Relaxed structures from a DFT study of these cases:
- a regular Si-Si bond with added H near the interface of nitrided SiO2 on Si(001)
- a regular Si-Si bond near the interface of nitrided SiO2 on Si(001)

They can include metastable forms and reference structures, such as a clean host or a free molecule. Learned potentials proposed many of the starting structures, and made any amorphous part.

A periodic cell (H6N9O79Si169, charge +1), relaxed in r2SCAN:
263
Lattice="12.1738 0 0 0 12.1738 0 0.1774 0.0424 29.7856" pbc="T T T"
O 0.75 5.769 0.129
O 4.865 9.845 0.168
O 7.216 2.589 0.307
Si 10.696 11.722 0.334
Si 1.613 0.287 0.368
Si 4.038 5.383 0.547
Si 8.764 3.049 0.554
O 1.296 3.412 0.64
Si 10.77 7.877 0.598
Si 6.361 10.366 0.608
Si 5.782 1.911 0.663
Si 8.489 6.995 0.731
Si 3.419 9.277 0.723
Si 0.079 6.335 1.556
Si 9.792 1.259 1.731
Si 1.415 2.208 1.743
Si 10.943 9.873 1.808
Si 4.856 3.663 1.897
Si 8.613 4.962 1.885
Si 3.76 7.288 1.873
Si 7.35 8.645 1.903
Si 6.103 0.035 2.002
Si 2.419 10.934 1.965
Si 11.645 1.839 3.095
Si 10.563 5.435 3.087
Si 1.843 6.75 3.119
Si 8.028 0.613 3.212
Si 3.082 2.967 3.246
Si 6.739 4.319 3.193
Si 5.56 7.915 3.24
Si 9.167 9.282 3.244
Si 0.596 10.298 3.242
Si 4.24 11.637 3.296
Si 9.859 7.321 4.439
Si 0.036 0.023 4.523
Si 7.38 2.47 4.527
Si 11.058 3.643 4.518
Si 2.433 4.878 4.481
Si 6.15 6.1 4.595
Si 1.253 8.5 4.581
Si 4.898 9.755 4.565
Si 3.701 1.242 4.682
Si 8.579 11.025 4.656
Si 1.837 0.617 5.944
Si 5.575 1.853 5.94
Si 9.209 3.072 5.882
Si 0.666 4.269 5.907
Si 4.272 5.482 5.875
Si 8.03 6.714 5.86
Si 11.603 7.911 5.913
Si 3.087 9.127 5.922
Si 6.723 10.375 5.934
Si 10.431 11.608 5.953
Si 7.378 8.526 7.242
Si 6.14 0.019 7.301
Si 9.806 1.262 7.279
Si 1.265 2.461 7.289
Si 4.916 3.68 7.265
Si 8.602 4.898 7.253
Si 0.046 6.092 7.268
Si 3.692 7.294 7.27
Si 11.021 9.747 7.277
Si 2.473 10.954 7.274
Si 7.986 0.622 8.629
Si 11.619 1.862 8.648
Si 3.1 3.06 8.642
Si 6.752 4.296 8.606
Si 10.41 5.502 8.637
Si 1.869 6.693 8.639
Si 5.543 7.907 8.603
Si 9.184 9.143 8.623
Si 0.672 10.334 8.643
Si 4.297 11.577 8.632
Si 3.692 1.225 9.992
Si 7.37 2.458 9.956
Si 11.03 3.694 10
Si 2.499 4.886 10.019
Si 6.141 6.103 9.994
Si 9.787 7.323 9.998
Si 1.268 8.51 10.012
Si 4.91 9.732 9.967
Si 8.579 10.962 9.986
Si 0.065 12.181 9.968
Si 5.543 1.839 11.302
Si 9.192 3.088 11.317
Si 6.732 10.347 11.32
Si 10.426 11.562 11.319
Si 1.868 0.604 11.358
Si 0.677 4.264 11.383
Si 4.32 5.532 11.385
Si 7.964 6.694 11.359
Si 11.606 7.925 11.371
Si 3.102 9.109 11.363
Si 9.846 1.251 12.611
Si 1.293 2.42 12.74
Si 4.971 3.668 12.658
Si 8.582 4.87 12.732
Si 12.231 6.1 12.724
Si 7.309 8.517 12.689
Si 11.002 9.764 12.731
Si 2.461 10.93 12.704
Si 6.111 12.177 12.659
Si 3.715 7.348 12.813
Si 8.003 0.671 13.887
Si 3.188 3.04 14.012
Si 9.13 9.135 14.011
Si 4.277 11.551 14.038
Si 11.607 1.799 14.075
Si 6.746 4.266 14.082
Si 10.429 5.447 14.082
Si 1.837 6.71 14.129
Si 0.656 10.327 14.123
Si 5.565 7.971 14.187
Si 7.361 2.389 15.348
Si 8.443 11.027 15.264
Si 3.748 1.216 15.383
Si 2.542 4.827 15.362
Si 9.771 7.299 15.355
Si 11.058 3.634 15.466
Si 6.165 6.05 15.492
Si 12.234 12.158 15.495
Si 1.215 8.52 15.564
Si 4.951 9.871 15.55
Si 5.741 1.281 16.635
H 10.885 9.601 16.627
Si 10.312 11.311 16.6
Si 9.264 2.732 16.654
Si 0.893 3.866 16.695
Si 4.18 5.811 16.73
Si 7.93 6.974 16.726
Si 6.585 11.218 16.711
Si 1.863 0.896 16.751
Si 11.395 8.102 16.827
Si 3.195 8.88 16.814
H 9.777 1.316 16.905
O 3.705 7.345 17.034
O 7.275 8.503 17.017
O 1.351 2.381 17.26
O 0.735 4.889 17.949
H 5.582 1.836 18.006
O 2.304 12.136 18.025
O 8.921 3.42 18.125
O 4.247 5.156 18.226
N 9.989 11.172 18.278
O 0.415 10.42 18.429
N 7.202 10.816 18.355
Si 7.057 9.106 18.526
N 3.019 9.479 18.454
Si 1.962 10.773 18.841
Si 8.408 6.674 19.022
O 5.579 8.742 19.023
Si 8.504 11.676 19.076
O 8.313 1.13 19.17
Si 11.181 7.493 19.266
Si 11.237 10.539 19.317
O 8.138 8.271 19.422
Si 8.384 2.732 19.506
Si 0.851 5.24 19.522
O 7.166 5.794 19.543
Si 4.088 8.739 19.623
Si 3.825 5.589 19.741
N 9.962 6.221 19.662
O 0.44 6.817 19.661
O 6.896 3.242 19.942
O 3.738 7.192 19.953
O 2.345 4.997 20.071
N 10.98 9.003 20.129
O 11.893 4.368 20.281
O 1.963 11.014 20.434
O 11.332 11.721 20.426
Si 6.551 4.71 20.57
O 8.75 11.212 20.612
Si 10.376 4.81 20.702
O 4.953 4.915 20.687
N 9.405 3.312 20.79
O 4.061 9.628 20.98
Si 10.07 11.694 21.458
Si 2.926 10.573 21.662
Si 10.724 9.004 21.864
O 7.345 5 21.953
O 9.829 0.923 22.113
O 10.497 5.361 22.238
Si 9.296 2.424 22.321
O 9.418 8.171 22.298
O 3.477 11.945 22.301
O 10.451 10.501 22.449
O 12.034 8.475 22.647
O 2.175 9.694 22.774
O 7.826 2.254 23.019
O 5.844 0.503 23.091
O 10.36 3.04 23.348
Si 7.031 5.646 23.405
Si 10.986 4.513 23.54
O 5.436 5.506 23.471
Si 4.304 0.321 23.567
O 0.418 4.444 23.606
O 7.392 7.22 23.555
Si 0.966 9.109 23.654
Si 8.702 8.163 23.767
Si 6.983 1.238 23.988
O 2.886 5.246 24.013
O 3.852 1.776 24.154
O 8.367 9.661 24.311
O 7.942 0.096 24.561
O 7.788 4.788 24.55
Si 4.362 5.429 24.647
O 1.452 7.915 24.621
O 0.389 10.29 24.578
Si 1.564 4.639 24.721
H 9.599 7.522 24.721
O 4.14 11.395 24.742
O 10.368 5.067 24.919
O 10.294 11.438 25.086
O 6.183 1.964 25.236
Si 8.732 11.006 25.159
Si 4.622 2.46 25.441
O 1.871 3.29 25.548
O 4.65 4.082 25.5
O 4.519 6.79 25.503
Si 8.976 4.651 25.652
Si 11.67 10.924 25.753
O 1.074 5.646 25.864
O 5.353 9.39 25.887
Si 0.894 7.221 25.975
Si 4.346 10.647 26.145
O 9.061 3.149 26.248
O 11.496 7.457 26.221
Si 5.262 7.865 26.465
O 0.358 12.068 26.492
O 2.967 9.991 26.712
O 8.357 10.774 26.71
O 6.743 7.365 26.792
N 3.766 2.04 26.897
O 8.717 5.658 26.866
O 11.268 9.89 26.92
Si 2.286 2.934 27.077
O 4.845 11.741 27.249
O 1.695 7.758 27.256
O 9.213 8.208 27.265
Si 10.812 8.411 27.328
O 10.794 1.493 27.479
Si 8.146 7.018 27.493
Si 9.393 2.273 27.582
O 1.15 2.031 27.748
Si 2.863 8.73 27.739
Si 12.241 0.853 27.768
N 8.228 1.058 27.848
H 7.262 1.355 27.784
O 4.297 7.956 27.767
Si 4.205 0.842 28.047
O 2.343 4.251 28.045
Si 8.437 11.559 28.125
O 9.533 3.32 28.831
O 11.35 8.086 28.802
O 9.858 11.333 28.898
O 2.943 0.407 28.97
O 5.344 1.476 29.007
O 7.29 10.862 29.027
O 7.925 6.801 29.065
H 5.127 5.624 29.176
O 2.558 9.188 29.244
N 0.209 0.108 29.347
Si 2.096 4.702 29.601

A periodic cell (H6N9O79Si169, charge -1), relaxed in r2SCAN:
263
Lattice="12.1738 0 0 0 12.1738 0 0.1774 0.0424 29.7856" pbc="T T T"
O 0.744 5.767 0.126
O 4.862 9.847 0.168
O 7.211 2.599 0.3
Si 10.697 11.721 0.336
Si 1.614 0.29 0.368
Si 4.03 5.385 0.549
Si 8.762 3.049 0.559
O 1.286 3.408 0.633
Si 10.767 7.884 0.592
Si 6.361 10.362 0.612
Si 5.779 1.917 0.662
Si 8.486 7.001 0.728
Si 3.416 9.28 0.724
Si 0.073 6.341 1.554
Si 9.789 1.26 1.733
Si 1.41 2.211 1.746
Si 10.942 9.877 1.81
Si 4.852 3.667 1.899
Si 8.61 4.968 1.883
Si 3.755 7.292 1.873
Si 7.347 8.646 1.908
Si 6.104 0.039 1.996
Si 2.417 10.938 1.966
Si 11.641 1.847 3.098
Si 10.557 5.447 3.089
Si 1.835 6.761 3.12
Si 8.024 0.621 3.216
Si 3.076 2.976 3.248
Si 6.735 4.329 3.195
Si 5.553 7.922 3.244
Si 9.163 9.292 3.248
Si 0.592 10.309 3.246
Si 4.239 11.647 3.295
Si 9.855 7.335 4.446
Si 0.031 0.034 4.529
Si 7.376 2.481 4.531
Si 11.054 3.655 4.52
Si 2.426 4.89 4.483
Si 6.145 6.111 4.6
Si 1.248 8.513 4.584
Si 4.894 9.766 4.568
Si 3.697 1.252 4.683
Si 8.574 11.036 4.662
Si 5.569 1.866 5.944
Si 9.205 3.086 5.887
Si 0.659 4.285 5.911
Si 4.265 5.498 5.88
Si 8.024 6.73 5.867
Si 11.598 7.929 5.92
Si 3.08 9.146 5.926
Si 6.716 10.389 5.94
Si 1.833 0.632 5.951
Si 10.425 11.623 5.962
Si 6.133 0.033 7.308
Si 9.8 1.278 7.29
Si 1.257 2.478 7.294
Si 4.908 3.695 7.268
Si 8.599 4.914 7.258
Si 12.216 6.11 7.274
Si 3.686 7.314 7.274
Si 7.375 8.544 7.253
Si 11.018 9.765 7.288
Si 2.467 10.972 7.285
Si 7.976 0.635 8.639
Si 3.09 3.081 8.647
Si 6.745 4.315 8.606
Si 10.404 5.525 8.644
Si 1.863 6.72 8.645
Si 5.534 7.929 8.608
Si 9.181 9.164 8.638
Si 4.29 11.599 8.645
Si 11.613 1.884 8.66
Si 0.666 10.358 8.66
Si 12.231 0.033 9.988
Si 3.671 1.249 10.003
Si 7.355 2.476 9.958
Si 11.024 3.72 10.009
Si 2.492 4.912 10.021
Si 6.136 6.123 9.993
Si 9.786 7.345 10.014
Si 1.261 8.532 10.028
Si 4.908 9.754 9.979
Si 8.58 10.984 10.006
Si 5.523 1.865 11.306
Si 9.177 3.109 11.313
Si 6.735 10.357 11.337
Si 10.423 11.591 11.349
Si 1.856 0.63 11.386
Si 0.673 4.305 11.391
Si 4.318 5.554 11.385
Si 7.953 6.713 11.361
Si 11.6 7.955 11.395
Si 3.099 9.134 11.375
Si 9.844 1.299 12.627
Si 6.105 0.03 12.651
Si 4.955 3.695 12.672
Si 8.576 4.89 12.723
Si 12.224 6.131 12.749
Si 7.324 8.527 12.713
Si 2.433 10.94 12.725
Si 1.274 2.468 12.754
Si 3.712 7.363 12.814
Si 10.997 9.795 12.762
Si 7.981 0.723 13.881
Si 3.168 3.083 14.037
Si 4.275 11.564 14.024
Si 11.588 1.9 14.105
Si 6.737 4.296 14.086
Si 10.389 5.521 14.087
Si 1.838 6.769 14.148
Si 9.122 9.175 14.051
Si 5.565 7.979 14.196
Si 0.643 10.356 14.173
Si 8.439 11.096 15.238
Si 3.744 1.228 15.364
Si 7.366 2.432 15.357
Si 2.507 4.878 15.39
Si 9.856 7.37 15.409
Si 12.173 0.056 15.458
Si 11.054 3.762 15.508
Si 6.172 6.065 15.522
Si 4.935 9.884 15.546
Si 1.129 8.506 15.63
H 10.877 9.754 16.289
Si 10.365 11.13 16.516
Si 5.739 1.294 16.618
Si 1.834 0.885 16.688
Si 9.276 2.793 16.668
Si 7.985 6.986 16.715
Si 6.588 11.226 16.69
Si 0.89 3.896 16.757
Si 4.167 5.819 16.758
Si 11.683 7.218 16.823
Si 3.164 8.877 16.792
H 9.809 1.432 16.967
O 7.281 8.494 17.015
O 3.735 7.366 17.052
O 1.354 2.366 17.197
H 5.559 1.845 17.989
O 2.287 12.124 17.965
O 8.884 3.467 18.144
O 0.897 4.673 18.173
N 9.992 11.121 18.224
O 4.185 5.164 18.264
N 7.204 10.817 18.333
N 3.03 9.487 18.441
O 0.423 10.381 18.386
Si 7.074 9.103 18.518
Si 1.951 10.771 18.795
Si 8.443 6.661 19.014
O 5.596 8.754 19.035
Si 8.539 11.661 19.017
O 8.335 1.122 19.153
Si 11.241 7.398 19.199
Si 11.227 10.465 19.246
O 8.14 8.255 19.425
Si 8.389 2.719 19.501
O 7.186 5.783 19.53
Si 4.095 8.751 19.603
Si 0.897 5.175 19.687
N 9.967 6.168 19.695
Si 3.828 5.602 19.793
O 0.46 6.742 19.796
O 6.902 3.223 19.967
O 3.751 7.21 19.974
N 11.009 8.936 20.084
O 2.395 5.002 20.273
O 11.909 4.333 20.447
O 1.967 11.047 20.392
O 11.34 11.654 20.371
Si 6.577 4.707 20.557
O 8.754 11.202 20.57
Si 10.366 4.794 20.739
O 4.99 4.934 20.707
N 9.412 3.275 20.803
O 4.055 9.643 20.969
Si 10.088 11.649 21.402
Si 2.908 10.585 21.619
Si 10.733 8.958 21.796
O 7.369 4.993 21.951
O 9.865 0.869 22.104
Si 9.333 2.37 22.307
O 10.422 5.336 22.297
O 9.417 8.143 22.264
O 3.455 11.948 22.298
O 10.454 10.454 22.404
O 12.016 8.437 22.648
O 2.141 9.712 22.734
O 7.863 2.208 23.029
O 5.835 0.505 23.075
O 10.387 2.986 23.357
Si 7.053 5.632 23.396
Si 4.296 0.32 23.548
O 5.455 5.502 23.475
O 0.41 4.449 23.613
Si 10.972 4.474 23.554
O 7.417 7.2 23.578
Si 0.947 9.107 23.617
Si 8.739 8.137 23.74
Si 6.985 1.216 23.977
O 2.897 5.234 23.997
O 3.846 1.775 24.146
O 8.394 9.625 24.317
O 7.899 0.049 24.575
O 7.791 4.762 24.55
Si 4.37 5.423 24.634
O 1.463 7.934 24.607
O 0.377 10.284 24.56
Si 1.569 4.643 24.708
H 9.65 7.498 24.684
O 4.147 11.402 24.738
O 10.378 5.002 24.96
O 10.284 11.446 25.078
O 6.181 1.954 25.224
Si 8.732 10.979 25.152
Si 4.624 2.455 25.428
O 1.869 3.294 25.543
O 4.652 4.077 25.496
O 4.513 6.785 25.498
Si 8.965 4.619 25.66
Si 11.661 10.918 25.731
O 1.112 5.66 25.857
O 5.353 9.389 25.881
Si 0.909 7.233 25.955
Si 4.353 10.654 26.137
O 11.509 7.443 26.214
O 9.024 3.118 26.264
Si 5.259 7.862 26.454
O 0.35 12.054 26.486
O 2.973 10.005 26.712
O 8.37 10.751 26.711
O 6.737 7.36 26.791
N 3.765 2.038 26.888
O 8.695 5.63 26.872
O 11.255 9.879 26.896
Si 2.284 2.93 27.067
O 1.693 7.778 27.245
O 9.217 8.18 27.242
O 4.852 11.744 27.247
Si 10.813 8.398 27.311
O 10.789 1.48 27.477
Si 8.141 7.004 27.485
Si 9.384 2.252 27.592
O 1.146 2.022 27.73
Si 2.865 8.742 27.733
Si 12.239 0.842 27.76
H 7.259 1.328 27.797
O 4.295 7.96 27.758
N 8.225 1.033 27.866
Si 4.205 0.845 28.041
O 2.338 4.242 28.045
Si 8.442 11.534 28.125
O 9.536 3.305 28.834
O 11.343 8.091 28.793
O 9.864 11.318 28.899
O 2.943 0.413 28.965
O 5.342 1.483 29.002
O 7.295 10.834 29.025
O 7.922 6.808 29.06
H 5.112 5.626 29.171
O 2.56 9.194 29.24
N 0.21 0.106 29.343
Si 2.089 4.699 29.6

A periodic cell (H6N9O79Si169, charge -1), relaxed in r2SCAN:
263
Lattice="12.1738 0 0 0 12.1738 0 0.1774 0.0424 29.7856" pbc="T T T"
O 0.746 5.765 0.127
O 4.861 9.849 0.166
O 7.216 2.594 0.298
Si 10.7 11.717 0.336
Si 1.615 0.286 0.371
Si 8.766 3.046 0.556
O 1.288 3.406 0.636
Si 4.033 5.383 0.55
Si 10.77 7.88 0.597
Si 6.361 10.362 0.61
Si 5.784 1.913 0.663
Si 8.489 6.996 0.73
Si 3.416 9.279 0.724
Si 0.075 6.338 1.556
Si 9.793 1.258 1.732
Si 1.413 2.209 1.748
Si 10.943 9.874 1.812
Si 4.856 3.664 1.898
Si 8.613 4.963 1.883
Si 3.757 7.291 1.874
Si 7.347 8.644 1.904
Si 6.105 0.037 1.998
Si 2.419 10.936 1.968
Si 11.643 1.844 3.098
Si 10.56 5.441 3.089
Si 1.837 6.756 3.122
Si 8.027 0.618 3.214
Si 3.081 2.975 3.248
Si 6.739 4.326 3.196
Si 5.556 7.92 3.243
Si 9.162 9.288 3.245
Si 0.594 10.305 3.247
Si 4.241 11.645 3.297
Si 9.853 7.331 4.442
Si 0.034 0.03 4.529
Si 7.38 2.477 4.53
Si 11.056 3.651 4.521
Si 2.43 4.887 4.486
Si 6.148 6.108 4.6
Si 1.249 8.508 4.585
Si 4.895 9.764 4.568
Si 3.702 1.251 4.683
Si 8.575 11.032 4.659
Si 1.837 0.629 5.948
Si 5.575 1.864 5.944
Si 9.207 3.084 5.888
Si 0.662 4.281 5.912
Si 4.27 5.495 5.883
Si 8.025 6.728 5.869
Si 11.595 7.926 5.915
Si 3.082 9.14 5.925
Si 6.718 10.388 5.939
Si 10.425 11.621 5.956
Si 6.136 0.031 7.309
Si 9.801 1.274 7.286
Si 1.259 2.472 7.294
Si 4.917 3.692 7.27
Si 8.599 4.912 7.26
Si 12.211 6.108 7.268
Si 3.692 7.313 7.277
Si 7.374 8.544 7.252
Si 11.014 9.764 7.283
Si 2.47 10.968 7.28
Si 7.981 0.637 8.639
Si 3.097 3.07 8.641
Si 6.748 4.317 8.616
Si 10.405 5.52 8.644
Si 1.859 6.717 8.634
Si 5.539 7.933 8.618
Si 9.177 9.165 8.636
Si 0.664 10.362 8.647
Si 4.292 11.589 8.642
Si 11.613 1.877 8.659
Si 12.225 0.025 9.989
Si 3.671 1.234 9.998
Si 7.362 2.476 9.963
Si 11.021 3.711 10.007
Si 2.491 4.906 9.999
Si 6.143 6.131 10.005
Si 9.781 7.343 10.008
Si 1.264 8.539 10.008
Si 4.916 9.759 9.995
Si 8.576 10.984 10.006
Si 5.522 1.855 11.296
Si 9.181 3.108 11.326
Si 1.851 0.625 11.384
Si 0.685 4.282 11.37
Si 4.299 5.565 11.368
Si 7.962 6.726 11.381
Si 11.607 7.957 11.366
Si 3.088 9.141 11.371
Si 6.739 10.383 11.36
Si 10.416 11.585 11.351
Si 9.831 1.281 12.639
Si 4.93 3.693 12.62
Si 6.119 0.06 12.69
Si 8.569 4.889 12.74
Si 12.242 6.124 12.689
Si 7.336 8.555 12.732
Si 2.441 10.948 12.734
Si 1.26 2.451 12.76
Si 3.709 7.376 12.807
Si 10.991 9.773 12.752
Si 7.994 0.746 13.947
Si 3.173 3.061 14.012
Si 6.686 4.269 14.043
Si 10.463 5.454 14.041
Si 4.276 11.576 14.045
Si 11.582 1.846 14.116
Si 1.833 6.733 14.123
Si 9.157 9.147 14.09
Si 5.558 7.99 14.182
Si 0.635 10.331 14.159
Si 8.519 11.09 15.27
Si 3.77 1.247 15.392
Si 7.422 2.518 15.415
Si 2.505 4.841 15.364
Si 9.779 7.244 15.36
Si 10.943 3.664 15.511
Si 6.145 6.063 15.454
Si 4.963 9.886 15.544
Si 12.218 12.18 15.491
Si 1.183 8.508 15.588
Si 5.79 1.308 16.623
Si 8.853 4.002 16.641
Si 1.855 0.92 16.722
Si 0.823 3.883 16.679
Si 4.171 5.822 16.704
Si 7.99 6.721 16.722
Si 6.631 11.216 16.68
Si 10.191 11.924 16.661
Si 3.192 8.888 16.793
H 9.812 1.182 16.856
Si 11.378 8.015 16.871
H 10.804 9.385 16.93
O 3.697 7.353 17.034
O 7.287 8.357 16.991
O 1.326 2.4 17.23
H 5.561 1.797 18.011
O 0.724 4.877 17.971
O 2.301 12.158 18.004
O 8.959 3.478 18.231
O 4.255 5.163 18.206
N 9.986 11.203 18.248
N 7.215 10.765 18.32
N 3.035 9.494 18.437
O 0.435 10.417 18.404
Si 7.08 9.035 18.45
Si 1.969 10.788 18.812
Si 8.423 6.645 19.02
O 5.595 8.719 19.004
Si 8.502 11.644 19.055
O 8.285 1.102 19.175
Si 11.202 7.421 19.246
Si 11.22 10.51 19.232
O 8.145 8.24 19.414
Si 8.387 2.7 19.509
Si 0.857 5.2 19.544
O 7.174 5.784 19.58
Si 4.106 8.73 19.588
Si 3.831 5.582 19.72
N 9.968 6.173 19.691
O 0.447 6.767 19.741
O 3.733 7.186 19.941
O 6.895 3.206 19.973
O 2.364 4.964 20.072
N 10.985 8.966 20.077
O 11.907 4.317 20.313
O 1.986 11.032 20.411
O 11.341 11.657 20.4
Si 6.552 4.682 20.567
O 8.741 11.183 20.602
Si 10.377 4.76 20.7
O 4.954 4.904 20.68
N 9.412 3.256 20.819
O 4.069 9.609 20.964
Si 10.079 11.648 21.42
Si 2.935 10.559 21.628
Si 10.736 8.973 21.8
O 7.334 4.951 21.971
O 9.85 0.861 22.129
Si 9.328 2.367 22.323
O 10.485 5.308 22.252
O 9.438 8.134 22.271
O 3.485 11.923 22.3
O 10.451 10.456 22.424
O 12.039 8.453 22.618
O 2.176 9.691 22.753
O 5.85 0.494 23.088
O 7.862 2.212 23.051
O 10.387 2.979 23.371
Si 7.041 5.625 23.401
Si 10.984 4.465 23.54
O 5.441 5.524 23.483
Si 4.311 0.305 23.555
O 0.42 4.425 23.617
O 7.426 7.192 23.562
Si 0.961 9.1 23.616
Si 8.743 8.131 23.741
Si 6.993 1.21 23.993
O 2.893 5.232 24.009
O 3.853 1.76 24.151
O 8.395 9.619 24.317
O 7.912 0.046 24.586
O 7.774 4.765 24.566
Si 4.365 5.42 24.647
O 1.447 7.915 24.606
O 0.389 10.278 24.558
Si 1.569 4.631 24.718
H 9.645 7.496 24.694
O 4.157 11.389 24.746
O 10.369 5.022 24.926
O 10.293 11.433 25.081
O 6.184 1.942 25.24
Si 8.739 10.971 25.155
Si 4.627 2.444 25.433
O 1.877 3.283 25.55
O 4.656 4.067 25.494
O 4.504 6.775 25.523
Si 8.971 4.625 25.651
Si 11.672 10.91 25.732
O 1.1 5.645 25.864
O 5.359 9.378 25.893
Si 0.903 7.219 25.961
Si 4.357 10.642 26.146
O 11.505 7.43 26.227
O 9.047 3.124 26.257
Si 5.261 7.852 26.469
O 0.357 12.048 26.487
O 2.975 9.992 26.714
O 8.376 10.743 26.714
O 6.741 7.346 26.795
N 3.769 2.03 26.894
O 8.718 5.634 26.87
O 11.27 9.871 26.897
Si 2.29 2.923 27.075
O 1.699 7.765 27.244
O 9.218 8.184 27.253
Si 10.816 8.396 27.318
O 4.853 11.733 27.255
O 10.796 1.477 27.477
Si 8.149 6.999 27.488
Si 9.393 2.253 27.586
O 1.151 2.016 27.738
Si 2.866 8.732 27.738
Si 12.244 0.836 27.762
H 7.266 1.329 27.781
O 4.299 7.955 27.774
N 8.232 1.034 27.854
Si 4.209 0.837 28.047
O 2.343 4.237 28.048
Si 8.446 11.535 28.123
O 9.54 3.303 28.831
O 11.348 8.091 28.799
O 9.866 11.317 28.899
O 2.946 0.406 28.97
O 5.346 1.476 29.005
O 7.295 10.841 29.025
O 7.927 6.796 29.062
H 5.114 5.624 29.172
O 2.556 9.189 29.243
N 0.213 0.101 29.345
Si 2.092 4.697 29.603
